Relaxed structures from a DFT study of Si on Hf's site near the interface of amorphous HfO2 on amorphous InGaZnO4

They can include metastable forms and reference structures, such as a clean host or a free molecule. Learned potentials proposed many of the starting structures, and made any amorphous part.

A periodic cell (Ga20Hf39In20O160SiZn20, charge +2), relaxed in r2SCAN:
260
Lattice="11 0 0 0 11 0 0 0 26.3517" pbc="T T T"
O 6.035 8.4 0.104
In 1.637 9.322 0.084
O 5.256 0.055 0.435
O 4.372 5.744 0.448
O 3.365 8.274 0.641
Ga 0.852 4.284 0.819
O 10.327 5.531 0.912
Zn 5.282 1.989 1.015
In 9.032 2.458 1.06
O 0.066 7.994 1.117
O 7.842 9.719 1.346
Zn 7.026 7.592 1.628
O 7.219 5.463 1.76
In 4.755 9.542 1.752
O 0.775 10.336 1.755
O 1.833 5.456 1.94
In 9.798 9.569 1.938
Zn 7.302 0.466 2.036
In 1.947 1.042 2.004
O 6.899 2.462 2.119
O 1.032 2.949 2.191
O 3.786 2.117 2.25
In 3.654 6.588 2.255
Ga 8.993 5.602 2.414
Ga 0.664 6.832 2.454
O 8.778 7.515 2.464
O 9.226 0.902 2.687
O 9.273 3.747 2.797
O 5.377 7.788 2.776
Zn 2.949 3.721 2.947
Zn 6.217 4.147 2.879
O 3.233 10.439 2.882
O 1.992 7.872 3.116
O 4.532 4.842 3.431
O 5.938 10.856 3.352
Ga 1.627 9.622 3.627
O 10.528 6.001 3.69
Zn 4.293 0.879 3.764
In 0.166 3.935 3.909
Zn 8.236 2.424 3.971
O 10.441 9.337 3.969
O 1.252 0.602 4.106
O 7.752 6 4.541
In 10.229 0.413 4.642
In 9.186 7.659 4.609
O 2.056 4.051 4.665
In 5.854 7.216 4.741
O 3.731 6.844 4.895
Ga 6.865 10.407 4.865
O 6.754 3.288 4.953
O 7.339 8.687 5.01
O 10.227 2.65 5.233
O 8.197 0.699 5.268
O 3.754 1.714 5.394
O 2.112 9.445 5.47
In 3.725 4.843 5.564
Ga 7.3 4.804 5.865
In 2.05 0.629 6.13
Zn 5.423 2.174 6.088
Ga 3.049 8.004 6.113
O 5.973 0.103 6.327
O 5.69 5.628 6.291
O 9.957 7.559 6.539
O 0.001 10.761 6.522
O 4.802 8.467 6.708
Zn 0.459 8.813 6.819
Ga 10.65 3.064 6.994
Ga 7.748 0.987 7.126
O 0.098 4.786 7.429
O 8.367 4.883 7.372
O 1.879 7.422 7.389
Ga 4.893 10.135 7.484
O 1.021 1.937 7.638
O 3.341 4.504 7.581
Ga 9.777 6.107 7.608
O 6.485 2.284 7.681
Zn 5.586 6.959 7.734
O 3.169 10.739 7.739
O 9.208 2.171 7.793
Zn 1.782 5.602 8.081
O 8.481 10.593 8.072
In 10.417 0.398 8.47
O 7.234 7.255 8.685
O 0.619 9.544 8.845
In 7.812 3.486 8.929
O 5.779 10.425 9.045
Zn 2.038 2.269 9.202
Ga 4.22 4.529 9.277
O 4.54 6.438 9.264
O 10.279 6.684 9.34
In 7.583 9.181 9.255
Ga 2.397 10.002 9.282
Zn 5.502 1.397 9.448
O 3.946 2.672 9.571
O 6.114 4.47 10.026
O 3.676 8.9 9.98
O 2.419 5.393 10.109
Ga 10.91 8.342 10.079
O 2.173 0.464 10.323
O 7.188 1.958 10.256
O 10.101 0.944 10.434
Ga 3.171 7.144 10.531
O 9.055 3.97 10.57
In 6.349 6.592 10.554
O 9.287 9.047 10.606
Ga 9.65 5.695 10.779
O 1.34 2.747 10.978
O 1.417 7.92 11.066
O 6.506 8.774 11.088
Ga 4.938 9.848 11.092
In 8.301 0.638 11.348
O 5.092 0.673 11.323
Zn 0.654 0.618 11.582
In 3.411 1.827 11.604
Ga 1.718 4.411 11.636
O 8.197 6.424 11.615
Zn 6.75 3.326 11.696
O 0.015 5.216 11.91
O 4.558 6.749 11.88
O 3.499 3.911 12.146
In 9.877 3.214 12.42
In 8.575 8.443 12.545
O 0.293 9.963 12.576
O 4.217 9.413 12.755
O 7.924 2.168 12.872
Ga 4.468 5.225 12.874
Ga 1.064 8.337 12.95
O 8.105 10.509 13.034
O 6.189 4.522 13.149
O 10.774 1.561 13.234
O 10.393 7.49 13.341
O 2.678 1.027 13.374
O 2.012 6.7 13.43
Zn 5.498 8.213 13.419
O 1.179 3.917 13.602
Zn 7.768 5.782 13.675
O 7.198 7.602 13.808
Zn 10.242 10.713 13.946
O 9.386 4.585 13.978
Hf 0.215 5.727 14.1
Zn 3.301 10.314 14.147
Hf 1.431 2.132 14.473
Hf 7.423 0.989 14.604
O 4.242 5.516 14.704
O 1.858 8.864 14.736
O 5.651 2.285 15.056
Hf 2.978 7.13 15.241
O 4.692 8.216 15.261
Hf 5.666 4.254 15.371
O 8.947 10.882 15.409
O 0.656 0.305 15.534
O 8.438 2.376 15.703
O 7.331 5.237 15.675
O 6.068 10.884 15.694
O 1.621 5.67 15.797
O 2.865 2.628 15.883
O 10.168 6.031 15.889
O 0.135 2.763 15.992
O 3.385 10.715 16.073
Hf 9.156 4.29 16.174
Hf 4.511 1.3 16.509
Hf 9.982 1.161 16.574
Hf 5.763 9.106 16.693
Hf 1.324 9.742 16.681
O 7.51 8.281 16.759
O 2.399 7.855 17.134
O 10.799 8.306 17.072
O 5.382 4.306 17.323
Hf 0.569 6.431 17.38
Hf 1.718 3.337 17.527
O 10.828 4.335 17.65
O 5.073 7.447 17.868
O 10.442 10.642 17.876
O 5.858 1.495 18.037
O 8.243 4.636 17.96
Hf 9.005 8.864 17.983
Hf 6.621 6.1 18.098
O 9.325 2.028 18.295
O 3.467 2.25 18.259
O 2.222 10.284 18.354
O 2.074 5.147 18.519
O 5.049 9.947 18.52
O 7.938 10.486 18.547
O 1.046 2.033 18.873
O 8.062 7.278 19.008
Hf 3.499 8.51 18.985
Hf 5.236 3.246 19.163
O 10.564 6.147 19.217
Hf 9.675 3.879 19.272
Hf 6.26 0.234 19.686
Hf 9.556 0.48 19.656
Hf 2.623 0.845 19.655
O 5.753 5.344 19.66
O 1.607 7.806 19.679
O 9.908 8.898 19.976
O 6.871 2.671 20.175
Hf 1.355 5.828 20.329
O 4.592 1.275 20.374
O 8.64 4.952 20.619
Hf 9.252 6.904 20.644
O 4.176 7.575 20.623
O 2.89 9.927 20.646
O 0.391 4.072 20.698
O 0.309 0.204 20.79
O 9.538 2.314 20.764
O 4.105 3.801 20.766
O 8.018 0.137 20.942
Hf 0.765 9.12 21.082
O 2.284 1.849 21.43
O 5.883 9.815 21.364
Hf 0.388 2.307 21.59
Hf 4.592 5.702 21.559
O 0.087 6.955 21.705
Hf 7.611 3.589 21.837
O 2.497 5.842 21.946
O 7.896 7.709 21.882
O 6.408 5.187 22.226
Hf 4.136 2.319 22.303
Hf 4.064 9.158 22.269
Hf 7.651 9.666 22.314
O 2.037 8.561 22.588
O 10.16 9.319 22.693
O 4.064 0.158 22.834
O 6.131 2.438 22.849
O 4.984 7.332 23.079
O 4.097 4.227 23.224
O 8.663 5.183 23.187
O 8.634 2.625 23.375
O 0.339 2.851 23.522
Hf 1.456 6.81 23.479
Hf 7.167 6.613 23.55
O 8.558 10.855 23.887
O 7.058 8.694 24.042
Si 9.942 10.01 24.129
O 3.185 2.003 24.22
Hf 9.72 4.027 24.398
O 6.154 0.222 24.473
O 0.007 5.684 24.529
O 3.868 9.249 24.533
O 0.341 10.878 24.463
Hf 7.117 2.016 24.637
O 2.959 6.237 24.676
Hf 4.147 0.205 24.857
O 5.823 5.745 24.878
O 0.799 8.11 24.949
Hf 1.347 2.018 25.132
Hf 4.023 4.375 25.19
Hf 4.519 7.41 25.338
O 8.337 6.583 25.368
O 9.45 9.164 25.471
O 10.783 0.741 25.552
O 5.458 2.891 25.642
O 8.177 3.619 25.732
Hf 7.317 9.952 25.678
Hf 10.199 7.083 25.822
O 2.228 3.665 26.013
O 2.417 0.434 26.173
O 10.732 3.095 26.153
Zn 7.062 5.172 26.244
O 7.916 0.979 26.287

A periodic cell (Ga20Hf39In20O160SiZn20, charge +1, net moment 1 μB), relaxed in r2SCAN:
260
Lattice="11 0 0 0 11 0 0 0 26.3517" pbc="T T T"
O 6.04 8.396 0.096
In 1.635 9.319 0.092
O 5.253 0.046 0.414
O 4.368 5.747 0.435
O 3.37 8.278 0.63
Ga 0.844 4.29 0.819
O 10.31 5.528 0.896
Zn 5.283 1.981 1.009
In 9.019 2.463 1.063
O 0.066 7.994 1.114
O 7.834 9.738 1.341
Zn 7.022 7.597 1.632
O 0.764 10.346 1.735
O 7.215 5.467 1.759
In 4.754 9.547 1.754
O 1.828 5.472 1.922
In 9.793 9.575 1.94
In 1.935 1.046 2.01
Zn 7.311 0.474 2.071
O 6.901 2.458 2.088
O 3.783 2.111 2.238
O 1.034 2.96 2.19
In 3.66 6.579 2.259
Ga 8.987 5.612 2.422
Ga 0.671 6.845 2.458
O 8.777 7.528 2.454
O 9.232 0.902 2.687
O 9.275 3.754 2.794
O 5.374 7.792 2.773
Zn 6.232 4.133 2.893
O 3.226 10.441 2.873
Zn 2.954 3.712 2.952
O 2.005 7.882 3.108
O 4.535 4.841 3.41
O 5.929 10.852 3.353
Ga 1.63 9.623 3.639
O 10.53 6.015 3.683
Zn 4.287 0.88 3.765
In 0.168 3.945 3.915
Zn 8.282 2.44 4.01
O 10.457 9.332 3.964
O 1.25 0.598 4.103
O 7.764 6.003 4.523
In 9.191 7.666 4.613
In 10.229 0.401 4.652
O 2.059 4.06 4.661
In 5.854 7.222 4.744
O 6.76 3.298 4.931
O 3.728 6.832 4.902
Ga 6.859 10.411 4.872
O 7.343 8.692 5.007
O 10.217 2.653 5.231
O 8.196 0.701 5.271
O 3.746 1.72 5.39
O 2.118 9.443 5.477
In 3.745 4.822 5.567
Ga 7.313 4.81 5.854
In 2.049 0.636 6.138
Zn 5.416 2.193 6.084
Ga 3.051 7.997 6.12
O 5.968 0.109 6.332
O 5.706 5.635 6.291
O 9.961 7.571 6.545
O 0.004 10.765 6.532
O 4.804 8.469 6.712
Zn 0.464 8.82 6.832
Ga 10.645 3.073 6.996
Ga 7.744 0.994 7.13
O 0.102 4.795 7.424
O 8.372 4.891 7.368
O 1.885 7.433 7.41
Ga 4.892 10.138 7.489
O 1.014 1.945 7.65
O 3.343 4.506 7.593
Ga 9.78 6.115 7.609
O 6.477 2.292 7.682
Zn 5.595 6.961 7.736
O 3.17 10.747 7.749
O 9.203 2.179 7.798
Zn 1.785 5.604 8.075
O 8.482 10.602 8.079
In 10.414 0.413 8.483
O 7.242 7.256 8.695
In 7.804 3.501 8.925
O 0.618 9.555 8.861
O 5.775 10.423 9.057
Zn 2.036 2.276 9.21
Ga 4.219 4.533 9.284
O 4.543 6.448 9.269
O 10.287 6.685 9.346
In 7.59 9.185 9.261
Ga 2.398 10.008 9.287
Zn 5.499 1.401 9.441
O 3.942 2.671 9.585
O 6.105 4.476 10.044
O 3.675 8.905 9.993
O 2.428 5.392 10.124
Ga 10.915 8.342 10.084
O 2.178 0.466 10.339
O 7.18 1.973 10.255
O 10.084 0.958 10.456
Ga 3.173 7.147 10.534
O 9.057 3.973 10.568
In 6.353 6.594 10.556
O 9.293 9.044 10.621
Ga 9.656 5.695 10.781
O 1.331 2.745 10.993
O 1.419 7.917 11.078
O 6.512 8.773 11.104
Ga 4.944 9.852 11.09
In 8.264 0.619 11.336
O 5.111 0.676 11.338
Zn 0.647 0.619 11.581
In 3.42 1.82 11.608
Ga 1.722 4.409 11.643
O 8.201 6.418 11.627
Zn 6.738 3.32 11.698
O 0.018 5.215 11.918
O 4.562 6.751 11.893
O 3.502 3.903 12.161
In 9.87 3.196 12.4
In 8.572 8.437 12.55
O 0.311 9.971 12.593
O 4.222 9.416 12.757
O 7.914 2.157 12.875
Ga 4.471 5.221 12.875
Ga 1.066 8.337 12.953
O 8.124 10.508 13.053
O 6.19 4.515 13.161
O 10.775 1.565 13.255
O 2.693 1.031 13.388
O 2.013 6.7 13.441
O 10.397 7.492 13.353
Zn 5.497 8.201 13.407
O 1.194 3.923 13.612
Zn 7.774 5.775 13.667
O 7.198 7.595 13.818
Zn 10.223 10.714 13.936
O 9.39 4.572 13.978
Hf 0.215 5.722 14.098
Zn 3.305 10.311 14.148
Hf 1.433 2.135 14.469
Hf 7.43 0.988 14.606
O 4.242 5.51 14.709
O 1.863 8.862 14.745
O 5.656 2.283 15.061
Hf 2.979 7.122 15.244
O 4.692 8.21 15.259
Hf 5.671 4.252 15.367
O 8.951 10.88 15.425
O 0.664 0.307 15.545
O 8.445 2.375 15.705
O 7.333 5.237 15.679
O 6.07 10.883 15.694
O 1.623 5.662 15.805
O 2.869 2.626 15.887
O 10.17 6.031 15.889
O 0.143 2.766 15.996
O 3.395 10.707 16.078
Hf 9.159 4.289 16.17
Hf 4.511 1.299 16.507
Hf 9.992 1.161 16.576
Hf 5.758 9.106 16.687
Hf 1.326 9.74 16.677
O 7.507 8.285 16.757
O 2.4 7.85 17.139
O 10.799 8.307 17.07
O 5.384 4.306 17.323
Hf 0.569 6.43 17.381
Hf 1.72 3.338 17.521
O 10.828 4.334 17.652
O 5.073 7.445 17.866
O 10.439 10.641 17.882
O 5.857 1.494 18.035
O 8.244 4.634 17.959
Hf 9.003 8.867 17.978
Hf 6.621 6.098 18.093
O 9.325 2.026 18.297
O 3.469 2.253 18.26
O 2.222 10.283 18.353
O 2.074 5.147 18.522
O 5.048 9.945 18.519
O 7.935 10.486 18.548
O 1.046 2.026 18.86
O 8.064 7.277 19.001
Hf 3.497 8.51 18.983
Hf 5.238 3.247 19.161
O 10.563 6.148 19.215
Hf 9.673 3.877 19.27
Hf 6.257 0.231 19.685
Hf 9.553 0.479 19.657
Hf 2.623 0.846 19.65
O 5.754 5.346 19.657
O 1.604 7.806 19.678
O 9.905 8.898 19.974
O 6.874 2.675 20.168
Hf 1.353 5.827 20.329
O 4.592 1.276 20.371
O 8.639 4.954 20.614
Hf 9.25 6.904 20.642
O 4.172 7.575 20.619
O 2.888 9.929 20.643
O 0.39 4.069 20.693
O 0.305 0.204 20.792
O 9.537 2.314 20.765
O 4.105 3.802 20.763
O 8.013 0.14 20.941
Hf 0.761 9.119 21.081
O 2.281 1.854 21.421
O 5.879 9.815 21.358
Hf 0.385 2.307 21.594
Hf 4.591 5.704 21.559
O 0.084 6.954 21.701
Hf 7.612 3.59 21.837
O 2.495 5.843 21.943
O 7.89 7.708 21.874
O 6.408 5.186 22.222
Hf 4.134 2.322 22.3
Hf 4.063 9.159 22.267
Hf 7.648 9.664 22.313
O 2.034 8.563 22.583
O 10.154 9.311 22.686
O 4.058 0.161 22.825
O 6.13 2.44 22.835
O 4.986 7.33 23.07
O 4.096 4.23 23.221
O 8.664 5.183 23.177
O 8.632 2.627 23.373
O 0.338 2.859 23.519
Hf 7.167 6.614 23.548
Hf 1.454 6.813 23.481
O 8.556 10.853 23.872
O 7.055 8.696 24.036
Si 9.94 10.011 24.121
O 3.178 2.006 24.208
Hf 9.716 4.03 24.401
O 0.337 10.887 24.429
O 6.15 0.227 24.457
O 0.005 5.688 24.522
O 3.875 9.249 24.517
Hf 7.111 2.021 24.635
O 2.959 6.241 24.666
Hf 4.142 0.206 24.852
O 5.825 5.746 24.872
O 0.798 8.113 24.946
Hf 1.345 2.02 25.132
Hf 4.019 4.379 25.19
Hf 4.522 7.413 25.339
O 8.337 6.584 25.355
O 10.776 0.742 25.524
O 9.449 9.168 25.464
O 5.447 2.888 25.63
O 8.168 3.625 25.725
Hf 7.31 9.964 25.677
Hf 10.197 7.085 25.823
O 2.223 3.672 26.006
O 10.729 3.094 26.149
O 2.413 0.435 26.157
Zn 7.061 5.181 26.247
O 7.921 0.981 26.26

A periodic cell (Ga20Hf39In20O160SiZn20, charge +2), relaxed in r2SCAN:
260
Lattice="11 0 0 0 11 0 0 0 26.3517" pbc="T T T"
O 5.991 8.415 0.111
In 1.574 9.3 0.084
O 5.171 0.063 0.425
O 4.357 5.735 0.434
O 3.328 8.28 0.637
Ga 0.837 4.219 0.792
O 10.282 5.368 0.79
Zn 5.263 2.009 0.988
In 9.012 2.429 1.085
O 0.095 7.889 1.171
O 7.7 9.742 1.459
Zn 6.979 7.545 1.605
O 7.197 5.429 1.751
In 4.736 9.532 1.764
O 0.702 10.31 1.752
In 9.719 9.49 1.917
In 1.86 1.037 1.954
O 1.816 5.41 1.953
O 6.855 2.437 2.111
Zn 7.27 0.488 2.163
O 3.708 2.114 2.18
O 0.951 2.924 2.173
In 3.654 6.557 2.234
Ga 8.995 5.565 2.339
O 8.754 7.472 2.406
Ga 0.717 6.809 2.534
O 9.198 0.91 2.73
O 9.243 3.732 2.798
O 5.348 7.765 2.776
O 3.173 10.461 2.814
Zn 2.93 3.72 2.93
Zn 6.225 4.119 2.914
O 2.031 7.868 3.153
O 4.524 4.815 3.438
O 5.849 10.851 3.4
Ga 1.61 9.627 3.608
Zn 4.214 0.904 3.727
O 10.498 5.97 3.656
In 0.14 3.906 3.907
O 10.399 9.286 3.95
O 1.213 0.591 4.095
Zn 8.282 2.425 4.051
In 10.196 0.351 4.642
O 2.031 4.032 4.646
O 7.711 5.986 4.551
In 9.143 7.62 4.591
In 5.821 7.186 4.746
O 3.711 6.809 4.914
Ga 6.813 10.384 4.886
O 6.749 3.269 4.956
O 7.305 8.666 4.987
O 10.181 2.637 5.234
O 8.17 0.658 5.288
O 3.728 1.72 5.384
O 2.118 9.45 5.447
In 3.698 4.809 5.574
Ga 7.274 4.788 5.882
In 2.031 0.609 6.123
Zn 5.405 2.142 6.093
Ga 3.027 7.996 6.104
O 5.663 5.598 6.31
O 5.944 0.087 6.353
O 9.932 7.528 6.519
O 10.984 10.728 6.519
O 4.78 8.448 6.713
Zn 0.427 8.787 6.825
Ga 10.626 3.049 6.997
Ga 7.728 0.961 7.143
O 0.08 4.77 7.426
O 8.353 4.863 7.378
O 1.848 7.413 7.37
Ga 4.869 10.11 7.505
O 1.002 1.918 7.625
O 3.309 4.491 7.592
Ga 9.758 6.092 7.611
O 6.472 2.27 7.685
Zn 5.572 6.944 7.741
O 3.146 10.721 7.737
O 9.192 2.149 7.799
Zn 1.759 5.599 8.092
O 8.471 10.569 8.081
In 10.406 0.378 8.472
O 7.223 7.243 8.69
O 0.603 9.524 8.847
In 7.802 3.47 8.94
O 5.767 10.407 9.055
Zn 2.031 2.259 9.185
Ga 4.205 4.518 9.285
O 4.532 6.423 9.273
O 10.271 6.671 9.34
In 7.574 9.166 9.274
Ga 2.379 9.987 9.286
Zn 5.499 1.384 9.454
O 3.941 2.658 9.556
O 6.108 4.457 10.035
O 3.666 8.888 9.977
O 2.403 5.394 10.111
Ga 10.903 8.328 10.092
O 2.16 0.457 10.313
O 7.184 1.943 10.269
O 10.097 0.93 10.432
Ga 3.166 7.135 10.544
O 9.04 3.962 10.583
In 6.346 6.578 10.565
O 9.283 9.034 10.618
Ga 9.642 5.687 10.787
O 1.35 2.746 10.964
O 1.412 7.917 11.078
O 6.496 8.764 11.1
Ga 4.928 9.839 11.093
O 5.081 0.664 11.322
In 8.306 0.635 11.367
Zn 0.652 0.619 11.581
In 3.405 1.825 11.589
Ga 1.716 4.405 11.641
O 8.195 6.425 11.625
Zn 6.755 3.325 11.706
O 0.007 5.21 11.917
O 4.557 6.742 11.888
O 3.518 3.913 12.121
In 9.866 3.225 12.446
In 8.589 8.442 12.566
O 0.293 9.962 12.583
O 4.209 9.403 12.756
O 7.931 2.169 12.887
Ga 4.474 5.217 12.885
Ga 1.07 8.341 12.966
O 8.118 10.509 13.056
O 10.79 1.569 13.225
O 6.203 4.526 13.161
O 2.682 1.021 13.359
O 2.017 6.705 13.445
O 10.403 7.487 13.361
Zn 5.504 8.213 13.416
O 1.211 3.929 13.588
Zn 7.782 5.79 13.7
O 7.204 7.608 13.822
O 9.394 4.597 14
Zn 10.265 10.726 13.96
Hf 0.23 5.724 14.117
Zn 3.316 10.321 14.155
Hf 1.453 2.139 14.463
Hf 7.453 0.998 14.634
O 4.257 5.514 14.712
O 1.87 8.874 14.744
O 5.679 2.288 15.078
Hf 2.994 7.133 15.249
O 4.706 8.221 15.264
Hf 5.691 4.26 15.379
O 8.992 10.905 15.428
O 0.699 0.337 15.539
O 8.462 2.389 15.727
O 7.349 5.253 15.71
O 6.106 10.888 15.72
O 1.649 5.655 15.816
O 2.899 2.627 15.863
O 0.136 2.817 15.944
O 10.2 6.032 15.911
O 3.42 10.725 16.077
Hf 9.188 4.298 16.212
Hf 4.538 1.307 16.532
Hf 10.035 1.194 16.588
Hf 5.787 9.102 16.698
Hf 1.339 9.753 16.689
O 7.518 8.236 16.775
O 2.417 7.857 17.133
O 10.827 8.305 17.074
O 5.402 4.316 17.326
Hf 0.608 6.438 17.405
Hf 1.762 3.358 17.486
O 10.857 4.326 17.679
O 5.085 7.453 17.869
O 10.472 10.632 17.851
O 8.282 4.649 18
Hf 9.028 8.866 17.976
O 5.897 1.51 18.058
Hf 6.666 6.119 18.076
O 9.339 2.021 18.313
O 3.5 2.283 18.271
O 2.264 10.268 18.358
O 2.107 5.158 18.534
O 5.092 9.948 18.529
O 7.963 10.478 18.536
O 1.062 1.952 18.667
O 8.085 7.291 19.027
Hf 3.527 8.512 18.988
Hf 5.279 3.269 19.163
O 10.596 6.155 19.235
Hf 9.728 3.849 19.315
Hf 9.615 0.465 19.646
O 5.786 5.378 19.649
Hf 6.282 0.233 19.688
Hf 2.579 0.867 19.652
O 1.659 7.784 19.684
O 9.952 8.911 19.956
O 6.915 2.744 20.206
Hf 1.358 5.768 20.343
O 4.613 1.299 20.384
Hf 9.279 6.933 20.647
O 2.922 9.942 20.645
O 0.438 0.206 20.67
O 0.431 4.005 20.684
O 8.726 4.96 20.677
O 4.239 7.632 20.652
O 9.619 2.26 20.786
O 4.136 3.841 20.751
O 8.054 0.142 20.917
Hf 0.834 9.132 21.042
O 2.274 1.933 21.417
O 5.923 9.861 21.422
Hf 4.622 5.74 21.537
O 0.1 6.992 21.723
Hf 0.368 2.257 21.779
Hf 7.623 3.669 21.867
O 2.53 5.891 21.93
O 7.967 7.754 21.93
O 6.436 5.271 22.224
Hf 4.165 2.36 22.265
Hf 4.093 9.188 22.271
Hf 7.718 9.715 22.341
O 2.051 8.595 22.598
O 10.164 9.562 22.62
O 4.033 0.212 22.843
O 6.169 2.475 22.869
O 5.035 7.401 23.119
O 4.142 4.27 23.19
O 8.628 5.239 23.274
O 8.722 2.69 23.366
O 0.478 3.311 23.509
Hf 1.449 6.835 23.461
O 0.248 0.817 23.596
Hf 7.174 6.692 23.596
O 8.539 0.043 23.85
Si 10.129 10.659 23.795
O 7.167 8.78 24.1
O 3.255 2.119 24.247
Hf 9.744 4.109 24.44
O 6.122 0.262 24.501
O 10.996 5.746 24.536
O 3.87 9.279 24.535
Hf 7.184 2.014 24.612
O 2.961 6.24 24.649
Hf 4.112 0.228 24.849
Hf 1.358 2.087 24.947
O 5.827 5.774 24.884
O 0.778 8.092 24.952
Hf 4.027 4.366 25.154
Hf 4.481 7.414 25.334
O 8.323 6.686 25.444
O 10.439 10.26 25.42
O 5.513 2.942 25.645
Hf 7.227 10.008 25.749
O 8.201 3.606 25.763
O 9.428 9.266 25.842
Hf 10.217 7.072 25.856
O 2.183 0.431 26.007
O 2.195 3.71 25.969
O 10.741 2.807 26.088
Zn 7.018 5.114 26.236
O 7.941 0.96 26.289
